Relaxed point defects in Ga12As2SbP9 (Cm)

Each is one defect in a periodic cell, named by the atoms that it adds and removes. Nearby atoms may have rearranged, and its site needn't be the most stable one. Unless it was free, the lattice is the bulk crystal's, which may come from another functional.

One P vacancy (As6Ga36P26Sb3, charge -3), loosely relaxed in r2SCAN+rVV10:
71
Lattice="0 11.6763 0 10.1173 5.8381 -0.0027 0.0034 0 -12.8572" pbc="T T T"
Ga 5.7 5.869 -12.802
Ga 5.588 9.754 -12.801
Ga 5.6 13.646 -12.815
As 2.398 3.801 -10.415
Ga 6.072 5.933 -10.4
Sb 8.551 7.453 -10.375
As 2.429 7.743 -10.444
P 5.559 9.825 -10.412
As 2.243 11.617 -10.445
Sb 9.094 11.673 -10.445
P 5.605 13.586 -10.427
Sb 8.821 15.891 -10.321
Ga 1.029 1.849 -9.572
Ga 4.82 3.955 -9.58
Ga 4.709 7.757 -9.611
Ga 1.139 9.595 -9.584
Ga 4.494 11.709 -9.599
Ga 7.767 13.671 -9.558
Ga 1.363 5.79 -9.528
Ga 7.719 9.724 -9.54
P 7.873 5.847 -7.319
P 1.132 1.944 -7.192
P 4.538 3.892 -7.192
P 1.193 5.838 -7.162
P 4.526 7.814 -7.198
P 1.166 9.711 -7.19
P 7.858 9.75 -7.17
P 4.506 11.7 -7.213
P 7.864 13.634 -7.182
Ga 8.992 15.636 -6.464
Ga 2.298 3.873 -6.406
Ga 5.688 5.86 -6.423
Ga 8.969 7.74 -6.443
Ga 2.311 7.801 -6.38
Ga 5.611 9.751 -6.407
Ga 2.26 11.672 -6.421
Ga 9.023 11.69 -6.441
Ga 5.627 13.635 -6.392
P 9.028 7.797 -4.073
P 9.047 11.673 -4.058
P 9.042 15.55 -4.093
P 2.293 3.872 -4.019
P 5.624 5.843 -4.043
P 2.296 7.779 -4.006
P 5.622 9.756 -4.034
P 2.272 11.672 -4.02
P 5.63 13.614 -4.021
Ga 7.903 5.827 -3.377
Ga 7.881 9.73 -3.314
Ga 7.895 13.623 -3.312
Ga 1.141 1.942 -3.222
Ga 4.539 3.891 -3.196
Ga 1.182 5.825 -3.24
Ga 4.544 7.799 -3.204
Ga 1.15 9.717 -3.227
Ga 4.514 11.682 -3.19
As 7.929 5.817 -1
P 1.216 5.833 -0.87
P 1.196 9.715 -0.857
As 7.864 9.733 -0.885
As 7.879 13.639 -0.882
P 1.167 1.959 -0.837
P 4.541 3.92 -0.819
P 4.556 7.8 -0.841
P 4.506 11.699 -0.803
Ga 9.092 11.68 -0.162
Ga 2.331 7.778 -0.05
Ga 9.034 7.761 -0.078
Ga 2.312 3.889 -0.028
Ga 2.263 11.675 -0.045
Ga 9.092 15.576 -0.03

One P vacancy (As6Ga36P26Sb3, charge +1), loosely relaxed in r2SCAN+rVV10:
71
Lattice="0 11.6763 0 10.1173 5.8381 -0.0027 0.0034 0 -12.8572" pbc="T T T"
Ga 5.632 9.773 -12.814
Ga 5.627 13.598 -12.814
As 2.316 11.67 -10.477
Sb 9.122 11.697 -10.497
As 2.422 3.914 -10.436
Sb 8.869 7.567 -10.41
As 2.448 7.805 -10.421
P 5.666 9.764 -10.431
P 5.617 13.578 -10.432
Sb 8.794 15.776 -10.414
Ga 4.741 3.907 -9.562
Ga 4.786 7.74 -9.558
Ga 4.535 11.645 -9.569
Ga 1.255 1.918 -9.508
Ga 6.725 5.841 -9.55
Ga 1.356 5.859 -9.498
Ga 1.199 9.746 -9.524
Ga 7.779 9.741 -9.509
Ga 7.725 13.603 -9.503
P 7.725 5.841 -7.256
P 1.136 1.932 -7.168
P 4.498 3.873 -7.183
P 1.165 5.835 -7.161
P 4.499 7.783 -7.187
P 1.124 9.735 -7.175
P 7.839 9.748 -7.172
P 4.484 11.665 -7.206
P 7.827 13.601 -7.167
Ga 8.955 7.765 -6.496
Ga 8.949 15.587 -6.498
Ga 2.258 3.878 -6.389
Ga 2.256 7.797 -6.401
Ga 5.599 9.732 -6.401
Ga 2.252 11.666 -6.38
Ga 9.017 11.678 -6.435
Ga 5.59 13.604 -6.39
Ga 5.56 5.831 -6.322
P 9.006 7.773 -4.117
P 9.021 11.669 -4.07
P 9.003 15.564 -4.116
P 2.259 3.878 -4.018
P 5.573 5.834 -3.976
P 2.258 7.794 -4.025
P 5.607 9.733 -4.035
P 2.264 11.666 -4.002
P 5.603 13.603 -4.027
Ga 7.868 5.832 -3.404
Ga 7.871 9.714 -3.361
Ga 7.867 13.624 -3.359
Ga 1.124 1.935 -3.257
Ga 1.156 5.837 -3.271
Ga 1.118 9.729 -3.251
Ga 4.491 3.853 -3.224
Ga 4.488 7.815 -3.227
Ga 4.508 11.667 -3.201
As 7.938 5.85 -0.969
P 1.177 1.966 -0.868
P 1.208 5.855 -0.897
P 1.169 9.737 -0.861
As 7.868 9.74 -0.925
As 7.863 13.634 -0.923
P 4.49 3.844 -0.813
P 4.481 7.859 -0.812
P 4.509 11.684 -0.81
Ga 5.598 5.852 -0.514
Ga 9.091 11.687 -0.216
Ga 9.072 7.819 -0.123
Ga 2.265 11.689 -0.076
Ga 9.059 15.56 -0.122
Ga 2.25 3.917 -0.043
Ga 2.25 7.79 -0.022

One P vacancy (As6Ga36P26Sb3, charge -1), loosely relaxed in r2SCAN+rVV10:
71
Lattice="0 11.6763 0 10.1173 5.8381 -0.0027 0.0034 0 -12.8572" pbc="T T T"
Ga 5.572 13.688 -12.837
Ga 5.396 6.086 -12.503
As 2.431 7.781 -10.482
P 5.646 9.715 -10.485
Sb 9.124 11.644 -10.497
As 2.311 11.663 -10.476
As 2.48 3.899 -10.436
Sb 8.838 7.564 -10.411
P 5.632 13.56 -10.439
Sb 8.867 15.706 -10.425
Ga 4.866 7.492 -9.965
Ga 4.545 11.614 -9.598
Ga 1.236 1.923 -9.519
Ga 4.841 3.924 -9.529
Ga 6.876 5.691 -9.496
Ga 1.369 5.83 -9.525
Ga 1.225 9.707 -9.538
Ga 7.756 9.709 -9.533
Ga 7.758 13.574 -9.52
P 4.551 7.709 -7.384
P 1.15 1.925 -7.165
P 4.515 3.852 -7.161
P 1.179 5.815 -7.177
P 7.806 5.808 -7.202
P 1.154 9.707 -7.181
P 7.861 9.728 -7.185
P 4.515 11.647 -7.225
P 7.849 13.604 -7.167
Ga 8.977 7.746 -6.46
Ga 2.335 7.763 -6.456
Ga 5.6 9.664 -6.473
Ga 2.279 3.866 -6.374
Ga 2.276 11.653 -6.407
Ga 9.023 11.673 -6.442
Ga 5.611 13.593 -6.372
Ga 8.985 15.579 -6.441
Ga 5.593 5.829 -6.347
P 2.269 7.797 -4.07
P 8.998 7.77 -4.08
P 5.601 9.736 -4.091
P 9.023 11.678 -4.077
P 8.986 15.584 -4.066
P 2.27 3.876 -4.001
P 5.558 5.86 -4.004
P 2.262 11.678 -4.026
P 5.593 13.632 -4.008
Ga 7.86 9.725 -3.364
Ga 1.163 5.845 -3.28
Ga 7.813 5.851 -3.303
Ga 1.122 9.73 -3.274
Ga 7.861 13.625 -3.34
Ga 1.119 1.942 -3.239
Ga 4.487 7.83 -3.225
Ga 4.507 11.675 -3.222
Ga 4.503 3.911 -3.143
P 1.14 1.968 -0.857
P 1.198 5.865 -0.908
As 7.693 5.899 -0.865
P 4.444 7.925 -0.884
P 1.114 9.774 -0.891
As 7.853 9.765 -0.932
As 7.845 13.663 -0.907
P 4.485 11.747 -0.833
P 4.511 3.997 -0.746
Ga 9.082 11.712 -0.219
Ga 8.991 15.662 -0.163
Ga 2.271 3.908 -0.06
Ga 2.233 7.842 -0.085
Ga 9.01 7.783 -0.147
Ga 2.246 11.695 -0.087
Ga 5.579 9.812 -0.016

One P vacancy (As6Ga36P26Sb3, charge -2, atomic moments summing to 0.6 μB), loosely relaxed in r2SCAN+rVV10:
71
Lattice="0 11.6763 0 10.1173 5.8381 -0.0027 0.0034 0 -12.8572" pbc="T T T"
Ga 5.715 5.861 -12.834
Ga 5.604 9.743 -12.813
Ga 5.599 13.641 -12.818
As 2.257 11.651 -10.463
Sb 9.077 11.683 -10.453
As 2.386 3.854 -10.431
Ga 6.015 5.838 -10.425
Sb 8.68 7.449 -10.387
As 2.385 7.799 -10.431
P 5.583 9.779 -10.42
P 5.574 13.56 -10.425
Sb 8.72 15.887 -10.371
Ga 1.112 1.893 -9.552
Ga 4.696 7.739 -9.589
Ga 1.106 9.694 -9.568
Ga 4.5 11.656 -9.585
Ga 4.747 3.899 -9.546
Ga 1.343 5.827 -9.517
Ga 7.718 9.704 -9.515
Ga 7.703 13.647 -9.511
P 7.877 5.84 -7.326
P 1.151 1.948 -7.185
P 4.531 3.871 -7.174
P 1.187 5.836 -7.158
P 4.526 7.798 -7.191
P 1.155 9.72 -7.187
P 7.861 9.736 -7.164
P 4.509 11.674 -7.207
P 7.852 13.626 -7.159
Ga 8.988 15.63 -6.45
Ga 2.296 3.88 -6.386
Ga 5.69 5.842 -6.425
Ga 8.985 7.729 -6.449
Ga 2.302 7.799 -6.385
Ga 5.615 9.731 -6.392
Ga 2.265 11.67 -6.412
Ga 9.024 11.683 -6.434
Ga 5.616 13.611 -6.375
P 9.042 7.796 -4.082
P 9.045 11.672 -4.054
P 9.042 15.547 -4.086
P 2.297 3.88 -4.008
P 5.628 5.838 -4.047
P 2.298 7.787 -4.009
P 5.63 9.742 -4.023
P 2.276 11.671 -4.017
P 5.628 13.601 -4.011
Ga 7.908 5.833 -3.404
Ga 7.89 9.722 -3.316
Ga 7.892 13.622 -3.313
Ga 1.152 1.946 -3.226
Ga 4.546 3.886 -3.204
Ga 1.183 5.835 -3.245
Ga 4.545 7.788 -3.203
Ga 1.151 9.721 -3.226
Ga 4.517 11.669 -3.189
As 7.93 5.86 -1.025
P 1.223 5.852 -0.872
As 7.881 9.747 -0.884
As 7.877 13.654 -0.88
P 1.195 1.976 -0.846
P 4.556 3.918 -0.829
P 4.555 7.795 -0.832
P 1.191 9.727 -0.849
P 4.518 11.689 -0.801
Ga 9.101 11.701 -0.173
Ga 9.07 7.782 -0.098
Ga 2.273 11.686 -0.065
Ga 9.072 15.617 -0.085
Ga 2.328 3.911 -0.05
Ga 2.328 7.793 -0.042

One As vacancy (As5Ga36P27Sb3, charge -3), loosely relaxed in r2SCAN+rVV10:
71
Lattice="0 11.6763 0 10.1173 5.8381 -0.0027 0.0034 0 -12.8572" pbc="T T T"
Ga 2.172 11.585 -12.856
Ga 5.581 5.806 -12.808
Ga 2.248 7.76 -12.847
Ga 5.559 9.716 -12.803
Ga 5.547 13.577 -12.799
As 2.216 3.825 -10.44
P 5.574 5.745 -10.424
Sb 8.919 7.76 -10.425
As 2.19 8.04 -10.407
P 5.575 9.674 -10.416
Ga 2.047 11.445 -10.437
Sb 8.981 11.68 -10.439
P 5.549 13.543 -10.405
Sb 9.627 15.59 -10.3
Ga 4.482 7.713 -9.668
Ga 4.48 3.815 -9.646
Ga 7.759 5.627 -9.589
Ga 1.289 5.92 -9.574
Ga 4.322 11.505 -9.599
Ga 7.782 13.749 -9.55
Ga 1.183 1.782 -9.482
Ga 7.668 9.72 -9.487
P 1.137 9.733 -7.316
P 4.484 3.869 -7.235
P 7.834 5.813 -7.193
P 1.146 5.851 -7.192
P 4.487 7.763 -7.245
P 4.486 11.657 -7.2
P 7.837 13.647 -7.177
P 1.124 1.949 -7.124
P 7.817 9.733 -7.144
Ga 8.995 11.692 -6.455
Ga 2.248 3.899 -6.403
Ga 5.593 5.825 -6.423
Ga 8.975 7.766 -6.443
Ga 2.227 7.851 -6.426
Ga 5.559 9.712 -6.401
Ga 2.223 11.615 -6.4
Ga 5.589 13.599 -6.408
Ga 9.07 15.577 -6.429
P 8.973 7.751 -4.068
P 8.997 11.663 -4.067
P 8.992 15.542 -4.064
P 2.253 3.869 -4.023
P 5.582 5.803 -4.03
P 2.267 7.744 -4.04
P 5.566 9.698 -4.025
P 2.249 11.646 -4.018
P 5.581 13.591 -4.025
Ga 1.112 1.916 -3.262
Ga 7.844 5.796 -3.301
Ga 1.126 9.68 -3.276
Ga 7.834 9.708 -3.345
Ga 7.843 13.612 -3.301
Ga 4.488 3.859 -3.188
Ga 1.135 5.816 -3.239
Ga 4.488 7.747 -3.177
Ga 4.478 11.646 -3.172
P 1.151 9.657 -0.954
P 1.154 1.901 -0.907
P 1.158 5.81 -0.867
As 7.857 5.795 -0.87
As 7.82 9.716 -0.916
As 7.825 13.633 -0.863
P 4.476 3.863 -0.797
P 4.486 7.752 -0.792
P 4.441 11.647 -0.793
Ga 9.034 11.661 -0.161
Ga 2.219 3.842 -0.055
Ga 9.052 7.777 -0.147
Ga 9.098 15.544 -0.013

One As vacancy (As5Ga36P27Sb3, charge +1), loosely relaxed in r2SCAN+rVV10:
71
Lattice="0 11.6763 0 10.1173 5.8381 -0.0027 0.0034 0 -12.8572" pbc="T T T"
Ga 5.574 9.71 -12.802
Ga 5.576 13.659 -12.809
P 5.591 5.853 -10.473
Sb 8.957 11.643 -10.485
As 2.305 3.826 -10.445
Sb 9.114 7.747 -10.412
As 2.257 7.862 -10.444
P 5.481 9.773 -10.418
P 5.491 13.611 -10.42
Sb 9.125 15.57 -10.424
Ga 4.55 3.932 -9.617
Ga 4.519 7.765 -9.631
Ga 4.258 11.691 -9.561
Ga 1.457 1.674 -9.496
Ga 1.19 5.821 -9.496
Ga 7.708 5.814 -9.536
Ga 7.656 9.707 -9.49
Ga 1.472 10.061 -9.513
Ga 7.669 13.579 -9.487
P 1.186 1.906 -7.153
P 4.515 3.904 -7.236
P 1.147 5.831 -7.159
P 7.83 5.839 -7.184
P 4.51 7.77 -7.242
P 1.18 9.749 -7.16
P 7.837 9.726 -7.161
P 4.485 11.674 -7.189
P 7.838 13.623 -7.158
Ga 9.007 7.77 -6.468
Ga 9.007 15.585 -6.464
Ga 2.29 3.886 -6.415
Ga 5.597 5.841 -6.395
Ga 2.289 7.782 -6.413
Ga 5.588 9.71 -6.411
Ga 8.997 11.675 -6.434
Ga 5.588 13.636 -6.407
Ga 2.281 11.662 -6.297
P 9.004 7.774 -4.093
P 9.004 11.666 -4.064
P 9.003 15.561 -4.093
P 2.272 3.886 -4.037
P 5.591 5.833 -4.03
P 2.273 7.767 -4.035
P 5.589 9.717 -4.038
P 5.588 13.623 -4.037
P 2.266 11.666 -3.95
Ga 7.86 5.83 -3.358
Ga 1.12 1.964 -3.289
Ga 1.14 5.828 -3.265
Ga 1.121 9.693 -3.289
Ga 7.85 9.715 -3.35
Ga 7.851 13.619 -3.349
Ga 4.502 3.888 -3.209
Ga 4.501 7.778 -3.207
Ga 4.531 11.668 -3.214
P 1.13 2.011 -0.897
P 1.174 5.849 -0.88
As 7.843 5.858 -0.926
P 1.14 9.69 -0.901
As 7.832 9.738 -0.91
As 7.832 13.648 -0.909
P 4.492 3.899 -0.82
P 4.494 7.79 -0.818
P 4.544 11.682 -0.798
Ga 2.249 11.688 -0.574
Ga 9.05 11.692 -0.199
Ga 2.273 3.917 -0.05
Ga 9.026 7.79 -0.126
Ga 9.027 15.6 -0.141
Ga 5.579 5.844 -0.001
Ga 2.275 7.78 -0.045

One As vacancy (As5Ga36P27Sb3, charge -1), loosely relaxed in r2SCAN+rVV10:
71
Lattice="0 11.6763 0 10.1173 5.8381 -0.0027 0.0034 0 -12.8572" pbc="T T T"
Ga 5.52 9.792 -12.803
Ga 5.531 13.638 -12.794
Ga 2.084 11.955 -12.637
As 2.276 3.811 -10.5
P 5.621 5.764 -10.469
Sb 9.067 7.742 -10.462
As 2.289 7.81 -10.451
Sb 8.948 11.647 -10.485
P 5.517 9.703 -10.408
P 5.44 13.509 -10.397
Sb 9.272 15.542 -10.384
Ga 1.538 1.405 -10.128
Ga 4.519 3.852 -9.642
Ga 7.759 5.75 -9.565
Ga 4.557 7.69 -9.643
Ga 1.197 5.796 -9.516
Ga 7.673 9.689 -9.501
Ga 1.728 10.04 -9.454
Ga 4.152 11.483 -9.51
Ga 7.655 13.595 -9.502
P 1.235 1.824 -7.431
P 4.524 3.878 -7.247
P 1.165 5.807 -7.169
P 7.848 5.812 -7.201
P 4.522 7.761 -7.234
P 7.851 9.709 -7.166
P 4.519 11.654 -7.157
P 7.844 13.614 -7.156
P 1.204 9.71 -7.136
Ga 9.09 7.743 -6.556
Ga 2.271 3.795 -6.496
Ga 5.609 5.825 -6.408
Ga 2.3 7.764 -6.374
Ga 5.601 9.706 -6.372
Ga 9.009 11.664 -6.442
Ga 5.599 13.614 -6.38
Ga 9.032 15.566 -6.447
Ga 2.281 11.673 -6.332
P 9.015 7.785 -4.154
P 2.265 3.895 -4.088
P 8.994 11.685 -4.068
P 9.023 15.563 -4.067
P 5.598 5.84 -4.038
P 2.27 7.804 -3.996
P 5.566 9.744 -4
P 2.246 11.708 -3.98
P 5.582 13.619 -4.004
Ga 7.873 5.842 -3.364
Ga 7.846 9.72 -3.368
Ga 1.112 1.989 -3.286
Ga 1.138 5.845 -3.286
Ga 7.846 13.637 -3.313
Ga 4.493 3.896 -3.213
Ga 4.507 7.781 -3.183
Ga 1.142 9.767 -3.194
Ga 4.457 11.692 -3.121
P 1.09 2.104 -0.95
P 1.154 5.933 -0.908
As 7.85 5.876 -0.928
As 7.777 9.794 -0.933
As 7.812 13.684 -0.875
P 4.48 3.921 -0.824
P 4.484 7.818 -0.797
P 1.181 9.874 -0.805
P 4.362 11.735 -0.704
Ga 8.994 7.864 -0.173
Ga 9.035 11.718 -0.208
Ga 2.235 3.992 -0.094
Ga 2.236 7.879 -0.064
Ga 9.064 15.618 -0.109
Ga 5.58 5.858 -0.005

One As vacancy (As5Ga36P27Sb3, charge -2, atomic moments summing to 0.6 μB), loosely relaxed in r2SCAN+rVV10:
71
Lattice="0 11.6763 0 10.1173 5.8381 -0.0027 0.0034 0 -12.8572" pbc="T T T"
Ga 5.58 5.814 -12.814
Ga 5.546 9.72 -12.815
Ga 5.545 13.583 -12.806
As 2.253 3.839 -10.454
Ga 2.016 11.41 -10.455
Sb 8.959 11.644 -10.454
P 5.579 5.786 -10.427
Sb 8.987 7.775 -10.437
As 2.14 8.006 -10.44
P 5.539 9.694 -10.422
P 5.558 13.566 -10.408
Sb 9.633 15.584 -10.319
Ga 4.509 3.847 -9.636
Ga 7.765 5.683 -9.566
Ga 1.245 5.891 -9.559
Ga 4.455 7.744 -9.645
Ga 4.334 11.549 -9.565
Ga 1.235 1.827 -9.451
Ga 7.631 9.699 -9.458
Ga 7.79 13.718 -9.523
P 1.142 9.729 -7.323
P 4.493 3.874 -7.232
P 1.144 5.839 -7.188
P 7.837 5.809 -7.187
P 4.48 7.764 -7.238
P 4.491 11.658 -7.187
P 7.84 13.638 -7.162
P 1.141 1.945 -7.109
P 7.813 9.719 -7.129
Ga 2.263 3.9 -6.393
Ga 5.594 5.827 -6.416
Ga 2.22 7.844 -6.424
Ga 8.985 7.757 -6.438
Ga 5.555 9.706 -6.387
Ga 2.228 11.601 -6.388
Ga 8.997 11.682 -6.448
Ga 5.589 13.607 -6.397
Ga 9.076 15.57 -6.425
P 8.98 7.744 -4.066
P 8.992 11.653 -4.065
P 8.993 15.536 -4.063
P 2.258 3.868 -4.018
P 5.588 5.807 -4.027
P 2.263 7.741 -4.043
P 5.561 9.697 -4.017
P 2.248 11.639 -4.014
P 5.582 13.591 -4.019
Ga 1.118 1.914 -3.271
Ga 1.131 5.812 -3.251
Ga 7.85 5.792 -3.301
Ga 1.124 9.676 -3.284
Ga 7.831 9.698 -3.35
Ga 7.845 13.606 -3.306
Ga 4.494 3.862 -3.19
Ga 4.481 7.745 -3.183
Ga 4.476 11.648 -3.174
P 1.152 9.663 -0.964
P 1.156 1.905 -0.915
P 1.15 5.804 -0.877
As 7.859 5.794 -0.865
As 7.811 9.708 -0.917
As 7.821 13.627 -0.867
P 4.479 3.869 -0.798
P 4.48 7.754 -0.793
P 4.439 11.654 -0.792
Ga 9.056 7.777 -0.164
Ga 9.027 11.654 -0.177
Ga 2.224 3.845 -0.073
Ga 2.231 7.76 -0.031
Ga 2.164 11.592 -0.019
Ga 9.104 15.534 -0.037

One Sb vacancy (As6Ga36P27Sb2, charge -3), loosely relaxed in r2SCAN+rVV10:
71
Lattice="0 11.6763 0 10.1173 5.8381 -0.0027 0.0034 0 -12.8572" pbc="T T T"
Ga 5.592 5.845 -12.85
Ga 5.623 9.742 -12.81
Ga 5.607 13.638 -12.848
Ga 9.092 11.695 -12.333
As 2.26 3.898 -10.468
As 2.215 11.604 -10.491
P 5.542 13.6 -10.456
P 5.582 5.827 -10.449
As 2.196 7.61 -10.434
Sb 8.9 8.009 -10.429
P 5.717 9.766 -10.426
Sb 8.921 15.29 -10.43
Ga 0.562 5.599 -9.721
Ga 4.533 7.799 -9.656
Ga 4.486 11.635 -9.695
Ga 7.723 12.999 -9.66
Ga 1.207 1.92 -9.582
Ga 4.514 3.881 -9.64
Ga 7.737 5.806 -9.564
Ga 8.075 10.502 -9.597
Ga 1.211 9.614 -9.55
P 4.513 11.683 -7.27
P 1.168 1.956 -7.199
P 4.514 3.897 -7.242
P 1.14 5.849 -7.249
P 7.864 5.851 -7.195
P 4.528 7.801 -7.244
P 1.171 9.724 -7.181
P 7.884 9.81 -7.226
P 7.867 13.59 -7.237
Ga 9.004 7.84 -6.487
Ga 9 15.545 -6.474
Ga 2.259 3.941 -6.427
Ga 5.614 5.847 -6.431
Ga 2.282 7.748 -6.421
Ga 5.651 9.755 -6.439
Ga 2.29 11.685 -6.424
Ga 9.05 11.701 -6.365
Ga 5.641 13.621 -6.437
P 9.008 7.797 -4.097
P 9.011 15.555 -4.088
P 2.266 3.9 -4.037
P 5.603 5.845 -4.046
P 2.279 7.77 -4.032
P 5.614 9.735 -4.048
P 2.272 11.672 -4.042
P 9.031 11.684 -4.026
P 5.61 13.619 -4.048
Ga 1.139 1.948 -3.273
Ga 7.876 5.838 -3.348
Ga 1.144 9.715 -3.271
Ga 7.872 9.746 -3.281
Ga 7.864 13.611 -3.275
Ga 4.507 3.888 -3.217
Ga 1.148 5.838 -3.177
Ga 4.51 7.798 -3.199
Ga 4.512 11.674 -3.209
P 1.164 1.965 -0.901
As 7.872 5.851 -0.903
P 1.174 9.726 -0.898
As 7.891 9.844 -0.854
As 7.9 13.54 -0.854
P 4.504 3.9 -0.831
P 1.12 5.859 -0.825
P 4.509 7.804 -0.805
P 4.495 11.682 -0.821
Ga 9.04 7.843 -0.156
Ga 9.049 15.537 -0.16
Ga 2.259 3.924 -0.071
Ga 2.242 11.684 -0.099
Ga 2.26 7.77 -0.038

One Sb vacancy (As6Ga36P27Sb2, charge +1), loosely relaxed in r2SCAN+rVV10:
71
Lattice="0 11.6763 0 10.1173 5.8381 -0.0027 0.0034 0 -12.8572" pbc="T T T"
Ga 5.595 5.843 -12.822
Ga 5.537 9.752 -12.807
Ga 5.528 13.605 -12.799
As 2.312 3.848 -10.479
As 2.282 7.824 -10.479
As 2.188 11.68 -10.485
P 5.578 5.821 -10.435
Sb 8.902 8.027 -10.417
P 5.59 9.776 -10.43
P 5.589 13.547 -10.426
Sb 8.921 15.329 -10.417
Ga 4.596 3.855 -9.587
Ga 4.589 7.774 -9.584
Ga 7.783 10.318 -9.583
Ga 4.429 11.663 -9.633
Ga 7.787 13.045 -9.585
Ga 1.169 1.948 -9.507
Ga 1.477 5.829 -9.451
Ga 7.72 5.833 -9.52
Ga 1.174 9.734 -9.497
P 1.151 1.94 -7.161
P 4.518 3.885 -7.217
P 1.14 5.832 -7.157
P 7.843 5.84 -7.171
P 4.518 7.779 -7.214
P 1.153 9.733 -7.157
P 7.84 9.781 -7.219
P 4.478 11.673 -7.244
P 7.845 13.574 -7.224
Ga 8.99 7.813 -6.467
Ga 8.99 15.545 -6.471
Ga 2.286 3.874 -6.4
Ga 5.607 5.831 -6.39
Ga 2.285 7.794 -6.399
Ga 5.602 9.749 -6.428
Ga 2.273 11.677 -6.382
Ga 8.967 11.679 -6.381
Ga 5.607 13.596 -6.429
P 9.001 7.787 -4.086
P 8.999 15.549 -4.09
P 2.28 3.881 -4.021
P 5.602 5.831 -4.02
P 2.276 7.774 -4.021
P 5.593 9.732 -4.049
P 2.26 11.667 -4.019
P 9.024 11.671 -4.029
P 5.592 13.605 -4.048
Ga 7.848 9.726 -3.353
Ga 7.845 13.617 -3.351
Ga 1.129 1.941 -3.278
Ga 1.163 5.826 -3.259
Ga 7.869 5.83 -3.342
Ga 1.127 9.718 -3.28
Ga 4.52 3.878 -3.208
Ga 4.518 7.782 -3.208
Ga 4.498 11.668 -3.212
P 1.169 1.952 -0.902
As 7.865 5.855 -0.894
P 1.164 9.731 -0.905
As 7.815 9.706 -0.891
As 7.802 13.68 -0.886
P 4.511 3.898 -0.812
P 1.202 5.838 -0.848
P 4.508 7.786 -0.81
P 4.475 11.677 -0.821
Ga 9.036 11.695 -0.506
Ga 2.274 3.867 -0.083
Ga 2.269 7.815 -0.09
Ga 9.085 7.791 -0.124
Ga 2.234 11.676 -0.089
Ga 9.08 15.591 -0.124

One Sb vacancy (As6Ga36P27Sb2, charge -1), loosely relaxed in r2SCAN+rVV10:
71
Lattice="0 11.6763 0 10.1173 5.8381 -0.0027 0.0034 0 -12.8572" pbc="T T T"
Ga 5.62 5.839 -12.847
Ga 5.653 9.771 -12.814
Ga 5.653 13.602 -12.803
Ga 9.424 11.649 -12.477
As 2.295 3.896 -10.51
As 2.269 7.783 -10.508
As 2.132 11.676 -10.498
P 5.589 5.827 -10.448
Sb 8.866 8.059 -10.406
P 5.54 9.775 -10.428
P 5.53 13.568 -10.415
Sb 8.888 15.282 -10.408
Ga 0.822 5.823 -10.081
Ga 1.158 1.987 -9.556
Ga 4.545 3.886 -9.608
Ga 4.538 7.759 -9.615
Ga 4.376 11.669 -9.645
Ga 7.735 5.824 -9.53
Ga 1.158 9.691 -9.533
Ga 7.683 10.357 -9.531
Ga 7.689 13 -9.517
P 1.005 5.835 -7.453
P 1.123 1.947 -7.19
P 4.482 3.892 -7.229
P 7.832 5.84 -7.167
P 4.478 7.776 -7.233
P 1.128 9.734 -7.178
P 7.796 9.772 -7.187
P 4.47 11.676 -7.236
P 7.814 13.589 -7.179
Ga 2.201 3.95 -6.504
Ga 2.2 7.724 -6.505
Ga 8.966 7.82 -6.45
Ga 5.584 5.835 -6.416
Ga 5.575 9.738 -6.392
Ga 2.257 11.684 -6.403
Ga 8.98 11.675 -6.395
Ga 5.588 13.612 -6.396
Ga 8.97 15.541 -6.444
P 2.274 3.901 -4.086
P 2.277 7.765 -4.087
P 8.996 7.798 -4.058
P 8.998 15.53 -4.055
P 5.617 5.83 -4.042
P 5.628 9.737 -4.006
P 2.267 11.674 -4.035
P 9.06 11.663 -4.045
P 5.63 13.601 -4.006
Ga 1.138 1.956 -3.288
Ga 7.881 5.825 -3.318
Ga 1.142 9.712 -3.291
Ga 4.52 3.879 -3.228
Ga 1.18 5.834 -3.244
Ga 4.522 7.781 -3.227
Ga 7.901 9.767 -3.238
Ga 4.503 11.671 -3.196
Ga 7.899 13.557 -3.23
P 1.189 1.965 -0.913
As 7.903 5.835 -0.875
P 1.326 5.852 -0.893
P 1.2 9.734 -0.918
P 4.584 3.869 -0.834
P 4.595 7.817 -0.832
As 7.977 9.862 -0.764
P 4.519 11.687 -0.808
As 7.987 13.482 -0.748
Ga 2.353 3.866 -0.1
Ga 2.358 7.832 -0.104
Ga 9.083 7.816 -0.127
Ga 2.263 11.689 -0.107
Ga 9.096 15.534 -0.132
